Relaxed structures from a DFT study of O on N's site in free-standing monolayer h-BN

They can include metastable forms and reference structures, such as a clean host or a free molecule. Learned potentials proposed many of the starting structures, and made any amorphous part.

A slab (B81N80O, charge +2, net moment 1 μB), relaxed in r2SCAN+rVV10:
162
Lattice="22.4948 0 0 -11.2474 19.4811 0 0 0 16" pbc="T T F"
B 5.002 0.001 7.98
B 7.499 0.002 7.969
B 9.999 0 7.974
B 12.497 0 7.993
B 14.997 0.002 8.017
B 17.493 0.001 8.035
O 0 1.443 8.023
N 2.487 1.442 8.004
N 4.994 1.444 7.983
N 7.496 1.444 7.973
N 9.997 1.443 7.98
N 12.498 1.443 7.999
N 14.999 1.444 8.023
N 17.501 1.444 8.039
N 20.009 1.442 8.039
B 1.291 2.188 8.013
B 3.759 2.171 7.993
B 6.252 2.167 7.978
B 8.748 2.165 7.977
B 11.248 2.166 7.991
B 13.747 2.165 8.013
B 16.243 2.167 8.032
B 18.737 2.171 8.04
B 21.204 2.188 8.031
N -1.242 3.597 8.028
N 1.242 3.597 8.011
N 3.747 3.606 7.992
N 6.248 3.608 7.98
N 8.748 3.608 7.981
N 11.248 3.608 7.994
N 13.747 3.608 8.014
N 16.247 3.608 8.031
N 18.748 3.606 8.036
B 0 4.34 8.016
B 2.51 4.334 7.999
B 5.005 4.333 7.985
B 7.501 4.331 7.981
B 9.999 4.329 7.988
B 12.496 4.329 8.005
B 14.995 4.331 8.022
B 17.49 4.333 8.031
B 19.985 4.334 8.029
N -2.498 5.767 8.019
N 0 5.766 8.006
N 2.498 5.767 7.994
N 4.999 5.771 7.984
N 7.499 5.772 7.983
N 9.998 5.772 7.991
N 12.497 5.772 8.004
N 14.997 5.772 8.017
N 17.496 5.771 8.023
B -3.752 6.495 8.015
B -1.252 6.496 8.007
B 1.252 6.496 7.995
B 3.753 6.495 7.986
B 6.252 6.495 7.983
B 8.749 6.494 7.987
B 11.248 6.495 7.997
B 13.747 6.494 8.009
B 16.244 6.495 8.016
N -3.749 7.934 8.003
N -1.25 7.933 7.994
N 1.25 7.933 7.986
N 3.749 7.934 7.982
N 6.249 7.937 7.983
N 8.748 7.937 7.989
N 11.248 7.937 7.998
N 13.747 7.937 8.005
N 16.246 7.937 8.007
B -4.999 8.658 7.999
B -2.501 8.658 7.992
B 0 8.658 7.985
B 2.501 8.658 7.981
B 5 8.658 7.982
B 7.499 8.659 7.987
B 9.999 8.658 7.994
B 12.496 8.658 8
B 14.996 8.659 8.002
N -4.999 10.101 7.988
N -2.499 10.1 7.98
N 0 10.099 7.976
N 2.5 10.1 7.977
N 4.999 10.101 7.983
N 7.499 10.101 7.991
N 9.998 10.101 7.997
N 12.497 10.101 7.999
N 14.997 10.101 7.995
B -6.249 10.822 7.987
B -3.749 10.823 7.979
B -1.249 10.822 7.973
B 1.25 10.822 7.973
B 3.75 10.823 7.98
B 6.25 10.822 7.989
B 8.748 10.822 7.997
B 11.248 10.822 8
B 13.748 10.822 7.996
N -6.249 12.266 7.98
N -3.749 12.266 7.97
N -1.25 12.265 7.966
N 1.25 12.265 7.97
N 3.75 12.266 7.982
N 6.25 12.266 7.995
N 8.749 12.266 8.004
N 11.248 12.266 8.003
N 13.747 12.266 7.993
B -7.499 12.987 7.986
B -4.998 12.987 7.972
B -2.5 12.987 7.964
B 0 12.988 7.966
B 2.501 12.987 7.977
B 4.999 12.987 7.992
B 7.499 12.987 8.004
B 9.999 12.984 8.007
B 12.497 12.984 8
N -7.5 14.432 7.984
N -5 14.431 7.967
N -2.5 14.431 7.96
N 0 14.43 7.965
N 2.501 14.431 7.981
N 5.001 14.431 7.999
N 7.501 14.432 8.013
N 9.999 14.431 8.015
N 12.497 14.431 8.003
B -8.748 15.148 7.995
B 8.749 15.148 8.02
B 11.248 15.145 8.013
B -6.25 15.151 7.975
B -3.75 15.153 7.962
B -1.249 15.152 7.962
B 1.25 15.152 7.975
B 3.75 15.153 7.994
B 6.25 15.151 8.012
N -8.751 16.599 7.997
N -6.252 16.597 7.975
N -3.751 16.596 7.962
N -1.25 16.596 7.964
N 1.251 16.596 7.98
N 3.752 16.596 8.002
N 6.252 16.597 8.022
N 8.752 16.599 8.028
N 11.248 16.598 8.019
B -7.497 17.313 7.987
B -4.998 17.316 7.968
B -2.5 17.317 7.963
B 0 17.318 7.974
B 2.501 17.317 7.995
B 4.999 17.316 8.017
B 7.498 17.313 8.03
B 9.999 17.305 8.028
B 12.496 17.305 8.01
N -10.003 18.772 8.013
N -7.503 18.763 7.989
N -5.002 18.761 7.971
N -2.501 18.76 7.967
N 0 18.76 7.979
N 2.501 18.76 8.002
N 5.002 18.761 8.025
N 7.504 18.763 8.037
N 10.003 18.772 8.032
B 11.248 19.433 8.024
B -8.738 19.476 8.002
B 8.739 19.476 8.038

A slab (B81N80O, charge +1), relaxed in r2SCAN+rVV10:
162
Lattice="22.4948 0 0 -11.2474 19.4811 0 0 0 16" pbc="T T F"
N -1.25 12.265 7.948
N 1.25 12.265 7.949
B 0 12.987 7.949
B 5.005 0 8.042
B 7.501 0.001 8.025
B 9.999 0.001 8.011
B 12.497 0 8.015
B 14.994 0.001 8.032
B 17.491 0 8.042
O 0 1.443 8.047
N 4.995 1.444 8.048
N 7.497 1.444 8.033
N 9.998 1.443 8.02
N 12.498 1.443 8.024
N 14.999 1.444 8.04
N 17.501 1.444 8.047
N 20.009 1.442 8.044
B 1.293 2.189 8.05
B 3.761 2.172 8.05
B 6.254 2.168 8.04
B 8.751 2.166 8.024
B 11.248 2.166 8.02
B 13.745 2.166 8.031
B 16.241 2.167 8.044
B 18.734 2.171 8.046
B 21.203 2.189 8.046
N -1.242 3.597 8.046
N 1.243 3.598 8.048
N 3.748 3.607 8.045
N 6.249 3.608 8.034
N 8.748 3.608 8.018
N 11.248 3.608 8.015
N 13.747 3.608 8.027
N 16.247 3.608 8.04
N 18.748 3.607 8.044
B 0 4.342 8.043
B 2.512 4.336 8.042
B 5.008 4.334 8.033
B 7.503 4.332 8.018
B 10 4.33 8.008
B 12.496 4.33 8.013
B 14.992 4.332 8.027
B 17.487 4.334 8.037
B 19.984 4.336 8.041
N -2.498 5.768 8.03
N 0 5.767 8.032
N 2.499 5.768 8.028
N 5 5.772 8.016
N 7.499 5.772 8.001
N 9.998 5.772 7.993
N 12.497 5.772 7.998
N 14.996 5.772 8.012
N 17.496 5.772 8.024
B -1.253 6.498 8.02
B 1.253 6.498 8.019
B 3.755 6.497 8.011
B 6.254 6.496 7.998
B 8.751 6.495 7.987
B 11.248 6.494 7.987
B 13.744 6.495 7.996
B 16.241 6.496 8.008
B 18.74 6.497 8.016
N -3.75 7.934 7.994
N -1.25 7.933 7.998
N 1.25 7.933 7.996
N 3.75 7.935 7.988
N 6.25 7.936 7.977
N 8.749 7.937 7.971
N 11.248 7.937 7.972
N 13.746 7.937 7.98
N 16.245 7.936 7.988
B -2.502 8.66 7.984
B 0 8.66 7.985
B 2.502 8.66 7.981
B 5.002 8.659 7.974
B 7.501 8.659 7.968
B 9.999 8.658 7.968
B 12.496 8.658 7.972
B 14.994 8.659 7.977
B 17.493 8.659 7.981
N -5 10.1 7.964
N -2.5 10.099 7.963
N 0 10.099 7.962
N 2.5 10.099 7.961
N 5 10.1 7.96
N 7.499 10.101 7.961
N 9.998 10.101 7.965
N 12.497 10.101 7.967
N 14.996 10.101 7.967
B -6.25 10.822 7.964
B -3.751 10.823 7.959
B -1.25 10.823 7.957
B 1.251 10.823 7.956
B 3.751 10.823 7.957
B 6.251 10.822 7.961
B 8.749 10.821 7.966
B 11.248 10.82 7.97
B 13.746 10.821 7.969
N -6.25 12.266 7.965
N -3.75 12.265 7.953
N 3.751 12.265 7.955
N 6.25 12.266 7.967
N 8.749 12.266 7.977
N 11.248 12.266 7.981
N 13.746 12.266 7.977
B -5 12.986 7.963
B -2.5 12.987 7.951
B 2.5 12.987 7.954
B 5 12.986 7.967
B 7.499 12.985 7.98
B 9.998 12.982 7.988
B 12.497 12.982 7.988
B 14.996 12.985 7.979
N -7.501 14.431 7.995
N -5.001 14.431 7.975
N -2.501 14.43 7.957
N 0 14.43 7.952
N 2.501 14.431 7.962
N 5.001 14.431 7.982
N 7.501 14.432 7.998
N 9.999 14.431 8.006
N 12.496 14.431 8.006
B -6.249 15.149 7.995
B 6.249 15.149 8
B 8.749 15.146 8.011
B 11.248 15.143 8.014
B 13.747 15.146 8.01
B -3.749 15.151 7.974
B -1.25 15.152 7.96
B 1.25 15.152 7.964
B 3.75 15.151 7.981
N -8.752 16.599 8.027
N -6.252 16.596 8.015
N -3.751 16.596 7.992
N -1.25 16.595 7.976
N 1.251 16.595 7.98
N 3.752 16.596 8
N 6.253 16.597 8.019
N 8.752 16.599 8.025
N 11.248 16.598 8.027
B -7.496 17.311 8.029
B -4.997 17.315 8.013
B -2.499 17.316 7.992
B 0 17.317 7.986
B 2.499 17.316 7.999
B 4.998 17.315 8.019
B 7.497 17.311 8.029
B 9.998 17.303 8.031
B 12.497 17.303 8.032
N -10.003 18.772 8.041
N -7.503 18.762 8.043
N -5.002 18.761 8.03
N -2.501 18.76 8.01
N 0 18.76 8.003
N 2.501 18.76 8.017
N 5.003 18.761 8.035
N 7.504 18.762 8.039
N 10.003 18.772 8.037
B 11.248 19.432 8.042
B -8.737 19.475 8.046
B 8.738 19.475 8.041
N 2.487 1.442 8.052

A slab (B81N80O, net moment 1 μB), relaxed in r2SCAN+rVV10:
162
Lattice="22.4948 0 0 -11.2474 19.4811 0 0 0 16" pbc="T T F"
B 21.203 2.189 7.678
N 19.992 1.44 8.049
N -1.249 3.612 8.049
B 18.752 2.161 8.138
N 18.745 3.608 8.124
B -2.494 4.326 8.138
B 17.496 0.005 8.247
B 19.987 0.024 8.165
O 0.043 1.419 8.233
N 17.497 1.443 8.222
B 1.273 2.167 8.235
B 16.249 2.165 8.238
N 1.237 3.587 8.194
N 16.246 3.608 8.221
B -0.025 4.324 8.165
B 2.492 4.321 8.241
B 14.999 4.328 8.246
B 17.501 4.327 8.187
N -2.499 5.772 8.222
N -0.003 5.767 8.245
N 17.496 5.772 8.221
B -3.748 6.491 8.238
B -1.253 6.491 8.247
B 16.248 6.492 8.246
B 10.001 17.328 8.241
N 7.501 18.765 8.244
N 10.01 18.781 8.194
B -11.238 19.461 8.235
B 5.003 0 8.31
B 7.5 0 8.314
B 9.999 0 8.312
B 12.498 0.001 8.302
B 14.998 0.001 8.283
N 2.497 1.438 8.285
N 4.998 1.442 8.303
N 7.498 1.443 8.309
N 9.998 1.443 8.305
N 12.497 1.443 8.293
N 14.997 1.443 8.269
B 3.754 2.166 8.287
B 6.251 2.165 8.304
B 8.749 2.165 8.305
B 11.249 2.165 8.296
B 13.749 2.165 8.276
N 3.745 3.603 8.273
N 6.246 3.607 8.299
N 8.747 3.608 8.301
N 11.247 3.608 8.29
N 13.747 3.608 8.268
B 4.998 4.328 8.287
B 7.498 4.329 8.3
B 9.998 4.329 8.295
B 12.498 4.329 8.278
N 2.494 5.762 8.261
N 4.996 5.769 8.287
N 7.497 5.771 8.299
N 9.997 5.772 8.294
N 12.497 5.772 8.277
N 14.996 5.772 8.251
B 1.243 6.488 8.269
B 3.744 6.488 8.282
B 6.247 6.493 8.295
B 8.748 6.494 8.298
B 11.248 6.494 8.288
B 13.748 6.493 8.268
N -3.749 7.936 8.269
N -1.25 7.936 8.279
N 1.248 7.932 8.294
N 3.746 7.931 8.295
N 6.247 7.935 8.298
N 8.747 7.937 8.299
N 11.247 7.937 8.291
N 13.746 7.937 8.277
N 16.246 7.937 8.268
B -4.998 8.657 8.276
B -2.5 8.657 8.283
B -0.002 8.656 8.295
B 2.496 8.655 8.3
B 4.996 8.656 8.3
B 7.497 8.658 8.3
B 9.997 8.659 8.297
B 12.497 8.658 8.288
B 14.997 8.657 8.278
N -4.999 10.101 8.293
N -2.5 10.101 8.3
N 0 10.1 8.308
N 2.499 10.099 8.311
N 4.998 10.1 8.306
N 7.498 10.102 8.301
N 9.997 10.102 8.299
N 12.497 10.102 8.294
N 14.996 10.102 8.29
B -6.248 10.822 8.296
B -3.749 10.822 8.302
B -1.25 10.821 8.308
B 1.249 10.821 8.313
B 3.748 10.822 8.311
B 6.248 10.823 8.304
B 8.748 10.824 8.299
B 11.247 10.823 8.298
B 13.747 10.822 8.295
N -6.249 12.266 8.305
N -3.749 12.266 8.312
N -1.249 12.265 8.316
N 1.25 12.265 8.318
N 3.75 12.265 8.315
N 6.25 12.267 8.306
N 8.749 12.268 8.297
N 11.247 12.268 8.299
N 13.747 12.267 8.301
B -7.498 12.986 8.305
B -4.998 12.986 8.311
B -2.499 12.986 8.317
B 0.001 12.987 8.319
B 2.5 12.987 8.318
B 5 12.989 8.311
B 7.499 12.991 8.299
B 9.998 12.99 8.295
B 12.497 12.988 8.3
N -7.498 14.431 8.309
N -4.999 14.43 8.317
N -2.499 14.43 8.322
N 0.001 14.43 8.321
N 2.501 14.431 8.318
N 5.001 14.432 8.31
N 7.502 14.436 8.295
N 9.999 14.435 8.287
N 12.497 14.433 8.299
B -8.747 15.15 8.304
B -6.247 15.15 8.314
B -3.748 15.151 8.321
B -1.249 15.151 8.322
B 1.251 15.152 8.319
B 3.75 15.153 8.313
B 6.25 15.157 8.3
B 8.75 15.16 8.281
B 11.248 15.154 8.287
N -8.747 16.597 8.303
N -6.248 16.595 8.316
N -3.749 16.595 8.322
N -1.249 16.595 8.322
N 1.25 16.595 8.316
N 3.751 16.596 8.308
N 6.252 16.599 8.293
N 8.755 16.605 8.261
N 11.249 16.601 8.273
B -9.996 17.311 8.287
B -7.496 17.313 8.31
B -4.997 17.316 8.319
B -2.498 17.316 8.321
B 0.001 17.317 8.317
B 2.501 17.318 8.308
B 5 17.32 8.295
B 7.5 17.326 8.269
N -9.995 18.765 8.285
N -7.497 18.759 8.31
N -4.998 18.76 8.316
N -2.499 18.76 8.317
N 0 18.76 8.312
N 2.5 18.76 8.3
N 4.999 18.761 8.279
B -8.739 19.476 8.295

A slab (B81N80O, charge +1), relaxed in HSE06:
162
Lattice="22.4557 0 0 -11.2278 19.4472 0 0 0 16" pbc="T T F"
B 4.995 0.001 0.019
B 7.487 0.002 0.022
B 9.981 0.001 0.025
B 12.475 0.001 0.024
B 14.969 0.002 0.022
B 17.461 0.001 0.021
O 0 1.441 0.024
N 2.481 1.439 0.021
N 4.984 1.442 0.02
N 7.483 1.442 0.023
N 9.98 1.442 0.027
N 12.476 1.442 0.026
N 14.973 1.442 0.023
N 17.471 1.442 0.022
N 19.974 1.439 0.024
B 1.287 2.184 0.021
B 3.753 2.167 0.02
B 6.242 2.164 0.022
B 8.735 2.163 0.026
B 11.228 2.162 0.027
B 13.721 2.163 0.025
B 16.214 2.164 0.022
B 18.703 2.167 0.023
B 21.168 2.184 0.023
N -1.239 3.59 0.02
N 1.24 3.59 0.019
N 3.74 3.6 0.019
N 6.236 3.602 0.023
N 8.732 3.602 0.028
N 11.228 3.602 0.029
N 13.724 3.602 0.026
N 16.219 3.602 0.022
N 18.716 3.6 0.021
B 0 4.333 0.018
B 2.506 4.327 0.018
B 4.998 4.326 0.021
B 7.489 4.324 0.026
B 9.982 4.323 0.029
B 12.474 4.323 0.028
B 14.967 4.324 0.024
B 17.458 4.326 0.021
B 19.95 4.327 0.019
N -2.493 5.756 0.017
N 0 5.756 0.015
N 2.494 5.756 0.017
N 4.99 5.761 0.021
N 7.485 5.762 0.027
N 9.98 5.763 0.03
N 12.475 5.763 0.029
N 14.971 5.762 0.025
N 17.466 5.761 0.02
B -1.251 6.486 0.016
B 1.251 6.486 0.016
B 3.747 6.485 0.019
B 6.242 6.485 0.024
B 8.735 6.484 0.029
B 11.228 6.483 0.03
B 13.721 6.484 0.027
B 16.214 6.485 0.023
B 18.709 6.485 0.019
N -3.742 7.92 0.019
N -1.247 7.918 0.016
N 1.248 7.918 0.016
N 3.743 7.92 0.019
N 6.238 7.922 0.024
N 8.733 7.923 0.029
N 11.228 7.923 0.03
N 13.723 7.923 0.027
N 16.218 7.922 0.023
B -4.992 8.644 0.021
B -2.497 8.644 0.018
B 0 8.644 0.016
B 2.497 8.644 0.018
B 4.993 8.644 0.022
B 7.487 8.644 0.026
B 9.981 8.643 0.028
B 12.475 8.643 0.028
B 14.969 8.644 0.025
N -4.991 10.083 0.022
N -2.495 10.081 0.019
N 0 10.081 0.018
N 2.496 10.081 0.019
N 4.991 10.083 0.022
N 7.486 10.083 0.025
N 9.981 10.084 0.026
N 12.475 10.084 0.026
N 14.97 10.084 0.024
B -6.239 10.803 0.022
B -3.744 10.804 0.021
B -1.248 10.804 0.019
B 1.248 10.804 0.019
B 3.744 10.804 0.02
B 6.239 10.803 0.022
B 8.734 10.802 0.024
B 11.228 10.802 0.024
B 13.722 10.802 0.024
N -6.239 12.245 0.021
N -3.743 12.244 0.021
N -1.248 12.243 0.021
N 1.248 12.243 0.02
N 3.744 12.244 0.021
N 6.239 12.245 0.021
N 8.734 12.245 0.021
N 11.228 12.245 0.021
N 13.722 12.245 0.021
B -7.486 12.962 0.02
B -4.991 12.964 0.021
B -2.495 12.965 0.021
B 0 12.965 0.021
B 2.496 12.965 0.021
B 4.991 12.964 0.02
B 7.486 12.962 0.02
B 9.981 12.96 0.02
B 12.475 12.96 0.02
N -7.488 14.407 0.019
N -4.992 14.406 0.02
N -2.496 14.406 0.022
N 0 14.405 0.022
N 2.497 14.406 0.021
N 4.993 14.406 0.019
N 7.488 14.407 0.018
N 9.981 14.406 0.018
N 12.475 14.406 0.018
B -6.238 15.123 0.019
B -3.743 15.125 0.021
B -1.248 15.126 0.023
B 1.248 15.126 0.022
B 3.743 15.125 0.02
B 6.238 15.123 0.019
B 8.733 15.12 0.018
B 11.228 15.117 0.018
B 13.723 15.121 0.018
N -8.737 16.57 0.018
N -6.242 16.568 0.018
N -3.745 16.568 0.021
N -1.248 16.567 0.024
N 1.249 16.567 0.023
N 3.745 16.568 0.02
N 6.242 16.568 0.018
N 8.737 16.57 0.019
N 11.228 16.569 0.019
B -7.484 17.282 0.018
B -4.989 17.286 0.02
B -2.495 17.287 0.023
B 0 17.287 0.024
B 2.495 17.287 0.022
B 4.989 17.286 0.019
B 7.484 17.282 0.019
B 9.981 17.274 0.02
B 12.475 17.274 0.019
N -9.986 18.74 0.021
N -7.491 18.73 0.019
N -4.994 18.729 0.02
N -2.497 18.729 0.024
N 0 18.728 0.025
N 2.497 18.729 0.022
N 4.994 18.729 0.02
N 7.491 18.73 0.021
N 9.986 18.74 0.023
B -8.723 19.441 0.02
B 8.723 19.441 0.023
B 11.228 19.401 0.023

A slab (B81N80O, net moment 1 μB), relaxed in HSE06:
162
Lattice="22.4557 0 0 -11.2278 19.4472 0 0 0 16" pbc="T T F"
B 21.169 2.183 7.687
N 19.958 1.437 8.056
B 18.72 2.157 8.147
N -1.246 3.605 8.055
N 18.713 3.601 8.136
B -2.489 4.317 8.145
B 17.466 0.004 8.247
B 19.952 0.023 8.167
O 0.041 1.417 8.23
N 17.466 1.44 8.229
B 1.268 2.162 8.233
B 16.221 2.161 8.244
N 1.235 3.581 8.191
N 16.218 3.601 8.23
B -0.025 4.317 8.163
B 2.487 4.313 8.234
B 14.973 4.321 8.249
B 17.471 4.319 8.197
N -2.495 5.761 8.226
N -0.003 5.758 8.239
N 2.489 5.752 8.25
N 17.466 5.762 8.228
B -3.741 6.479 8.241
B -1.251 6.48 8.244
B 16.22 6.481 8.248
B 9.984 17.298 8.238
N 7.488 18.732 8.243
N 9.992 18.748 8.194
B -11.219 19.428 8.235
B 4.994 0 8.309
B 7.487 0 8.306
B 9.981 0 8.298
B 12.476 0.001 8.291
B 14.972 0.001 8.279
N 2.491 1.436 8.283
N 4.989 1.44 8.3
N 7.484 1.441 8.301
N 9.98 1.441 8.294
N 12.475 1.441 8.285
N 14.971 1.441 8.27
B 3.747 2.162 8.283
B 6.239 2.161 8.296
B 8.734 2.161 8.294
B 11.229 2.161 8.286
B 13.725 2.161 8.274
N 3.738 3.597 8.265
N 6.235 3.6 8.287
N 8.732 3.601 8.287
N 11.227 3.602 8.28
N 13.723 3.601 8.266
B 4.989 4.321 8.275
B 7.485 4.322 8.284
B 9.981 4.322 8.281
B 12.477 4.321 8.271
N 4.987 5.759 8.27
N 7.484 5.761 8.278
N 9.979 5.762 8.275
N 12.475 5.762 8.267
N 14.97 5.762 8.251
B 1.241 6.477 8.257
B 3.737 6.477 8.265
B 6.236 6.481 8.274
B 8.732 6.482 8.275
B 11.228 6.482 8.271
B 13.724 6.482 8.262
N -3.743 7.922 8.267
N -1.248 7.922 8.271
N 1.246 7.918 8.276
N 3.74 7.918 8.274
N 6.236 7.921 8.275
N 8.732 7.923 8.273
N 11.227 7.923 8.27
N 13.723 7.923 8.267
N 16.218 7.923 8.264
B -4.989 8.642 8.271
B -2.496 8.642 8.275
B -0.002 8.641 8.279
B 2.492 8.64 8.278
B 4.988 8.641 8.276
B 7.484 8.643 8.274
B 9.98 8.643 8.272
B 12.476 8.643 8.271
B 14.971 8.642 8.27
N -4.99 10.084 8.283
N -2.495 10.084 8.287
N 0 10.082 8.288
N 2.495 10.081 8.284
N 4.989 10.082 8.279
N 7.485 10.084 8.276
N 9.98 10.085 8.274
N 12.475 10.085 8.276
N 14.97 10.084 8.279
B -6.237 10.803 8.285
B -3.743 10.803 8.288
B -1.248 10.803 8.29
B 1.247 10.802 8.288
B 3.742 10.803 8.283
B 6.237 10.804 8.279
B 8.732 10.805 8.275
B 11.228 10.804 8.276
B 13.723 10.804 8.281
N -6.238 12.245 8.293
N -3.743 12.245 8.295
N -1.247 12.244 8.294
N 1.248 12.244 8.291
N 3.743 12.244 8.286
N 6.239 12.246 8.281
N 8.733 12.247 8.277
N 11.228 12.247 8.28
N 13.722 12.246 8.288
B -7.485 12.964 8.294
B -4.99 12.964 8.298
B -2.495 12.964 8.297
B 0 12.964 8.294
B 2.495 12.965 8.29
B 4.991 12.966 8.284
B 7.486 12.968 8.279
B 9.98 12.967 8.277
B 12.475 12.965 8.286
N -7.486 14.406 8.302
N -4.99 14.405 8.304
N -2.495 14.405 8.301
N 0 14.405 8.297
N 2.496 14.405 8.292
N 4.992 14.407 8.287
N 7.488 14.41 8.278
N 9.982 14.41 8.274
N 12.475 14.408 8.29
B -8.733 15.124 8.298
B -6.237 15.124 8.307
B -3.742 15.125 8.305
B -1.247 15.125 8.3
B 1.248 15.126 8.295
B 3.744 15.127 8.29
B 6.239 15.13 8.282
B 8.735 15.133 8.27
B 11.228 15.127 8.279
N -8.733 16.568 8.302
N -6.238 16.566 8.313
N -3.743 16.566 8.309
N -1.248 16.566 8.302
N 1.248 16.566 8.296
N 3.744 16.567 8.291
N 6.241 16.57 8.281
N 8.739 16.576 8.255
N 11.229 16.573 8.27
B -9.979 17.282 8.286
B -7.483 17.283 8.31
B -4.989 17.286 8.312
B -2.494 17.286 8.305
B 0.001 17.287 8.298
B 2.496 17.287 8.292
B 4.991 17.289 8.283
B 7.487 17.295 8.262
N -9.978 18.733 8.286
N -7.484 18.726 8.311
N -4.99 18.727 8.312
N -2.495 18.727 8.305
N 0 18.727 8.297
N 2.495 18.727 8.29
N 4.99 18.728 8.275
B -8.724 19.442 8.295

A slab (B81N80O, charge -1), relaxed in r2SCAN+rVV10:
162
Lattice="22.4948 0 0 -11.2474 19.4811 0 0 0 16" pbc="T T F"
B 4.998 0.002 8.001
B 7.497 0.001 8.003
B 9.997 0 8.004
B 12.498 0 8.005
B 14.999 0.001 8.005
B 17.497 0.002 8.003
O 0.001 1.443 8.01
N 2.487 1.442 7.999
N 4.993 1.444 8
N 7.496 1.444 8.001
N 9.997 1.443 8.005
N 12.498 1.443 8.008
N 15 1.444 8.009
N 17.502 1.444 8.01
N 20.008 1.442 8.006
B 1.287 2.186 7.996
B 3.754 2.169 7.998
B 6.248 2.166 7.999
B 8.747 2.165 8.002
B 11.248 2.165 8.007
B 13.748 2.165 8.009
B 16.248 2.166 8.012
B 18.742 2.169 8.012
B 21.208 2.186 7.992
N -1.242 3.597 8.007
N 1.243 3.597 7.997
N 3.746 3.606 7.994
N 6.247 3.608 7.996
N 8.747 3.608 8.001
N 11.248 3.608 8.007
N 13.748 3.608 8.012
N 16.248 3.608 8.015
N 18.749 3.606 8.013
B 0 4.335 8.008
B 2.506 4.33 7.994
B 5.001 4.33 7.993
B 7.498 4.329 7.997
B 9.998 4.329 8.003
B 12.498 4.329 8.009
B 14.997 4.329 8.014
B 17.494 4.33 8.014
B 19.99 4.33 8.012
N -2.497 5.767 8.01
N 0 5.766 8.001
N 2.498 5.767 7.993
N 4.998 5.771 7.99
N 7.498 5.772 7.994
N 9.998 5.772 8.001
N 12.498 5.772 8.009
N 14.997 5.772 8.014
N 17.497 5.771 8.015
B -3.749 6.492 8.012
B -1.25 6.492 8.003
B 1.251 6.492 7.994
B 3.75 6.492 7.99
B 6.249 6.493 7.991
B 8.748 6.494 7.997
B 11.248 6.494 8.004
B 13.747 6.494 8.011
B 16.246 6.494 8.014
N -3.748 7.934 8.009
N -1.249 7.932 8.002
N 1.25 7.932 7.993
N 3.749 7.934 7.988
N 6.248 7.936 7.988
N 8.748 7.937 7.994
N 11.248 7.937 8.002
N 13.747 7.937 8.009
N 16.247 7.936 8.012
B -4.998 8.657 8.01
B -2.499 8.656 8.005
B 0 8.656 7.997
B 2.5 8.656 7.989
B 4.999 8.657 7.987
B 7.498 8.658 7.99
B 9.998 8.658 7.997
B 12.497 8.658 8.005
B 14.997 8.658 8.009
N -4.998 10.1 8.008
N -2.499 10.099 8.003
N 0 10.099 7.995
N 2.5 10.099 7.988
N 4.999 10.1 7.985
N 7.499 10.101 7.988
N 9.998 10.101 7.994
N 12.497 10.101 8.002
N 14.997 10.101 8.007
B -6.248 10.823 8.007
B -3.749 10.822 8.005
B -1.249 10.821 7.999
B 1.25 10.821 7.991
B 3.749 10.822 7.986
B 6.249 10.823 7.986
B 8.748 10.823 7.99
B 11.248 10.823 7.997
B 13.747 10.823 8.004
N -6.249 12.266 8.005
N -3.749 12.266 8.004
N -1.25 12.265 7.999
N 1.25 12.265 7.992
N 3.75 12.266 7.987
N 6.25 12.266 7.986
N 8.749 12.266 7.989
N 11.248 12.266 7.995
N 13.747 12.267 8.002
B -7.499 12.988 8.003
B -4.999 12.988 8.005
B -2.5 12.987 8.002
B 0 12.987 7.996
B 2.5 12.987 7.99
B 5 12.988 7.986
B 7.499 12.988 7.987
B 9.998 12.987 7.992
B 12.497 12.987 7.998
N -7.5 14.432 8.002
N -5 14.432 8.004
N -2.5 14.431 8.002
N 0 14.43 7.997
N 2.501 14.431 7.992
N 5.001 14.432 7.988
N 7.501 14.432 7.988
N 9.999 14.432 7.992
N 12.497 14.432 7.997
B 11.248 15.15 7.994
B -8.749 15.152 8
B -6.25 15.153 8.003
B -3.75 15.153 8.003
B -1.25 15.152 8
B 1.25 15.152 7.996
B 3.751 15.153 7.991
B 6.251 15.153 7.99
B 8.75 15.152 7.991
N -8.752 16.599 8.001
N -6.252 16.597 8.003
N -3.751 16.596 8.004
N -1.25 16.596 8.002
N 1.251 16.596 7.999
N 3.752 16.596 7.995
N 6.253 16.597 7.993
N 8.752 16.599 7.993
N 11.248 16.598 7.995
B -7.5 17.316 8.001
B -5.001 17.318 8.004
B -2.501 17.317 8.003
B 0 17.317 8.002
B 2.501 17.317 7.999
B 5.001 17.318 7.997
B 7.501 17.317 7.994
B 10 17.311 7.995
B 12.496 17.311 7.999
N -10.003 18.771 8
N -7.504 18.763 8.002
N -5.002 18.762 8.003
N -2.501 18.761 8.004
N 0 18.76 8.004
N 2.502 18.761 8.003
N 5.003 18.762 8.002
N 7.504 18.763 8.001
N 10.004 18.771 7.997
B 11.248 19.438 7.996
B -8.743 19.478 8.004
B 8.744 19.478 8.007
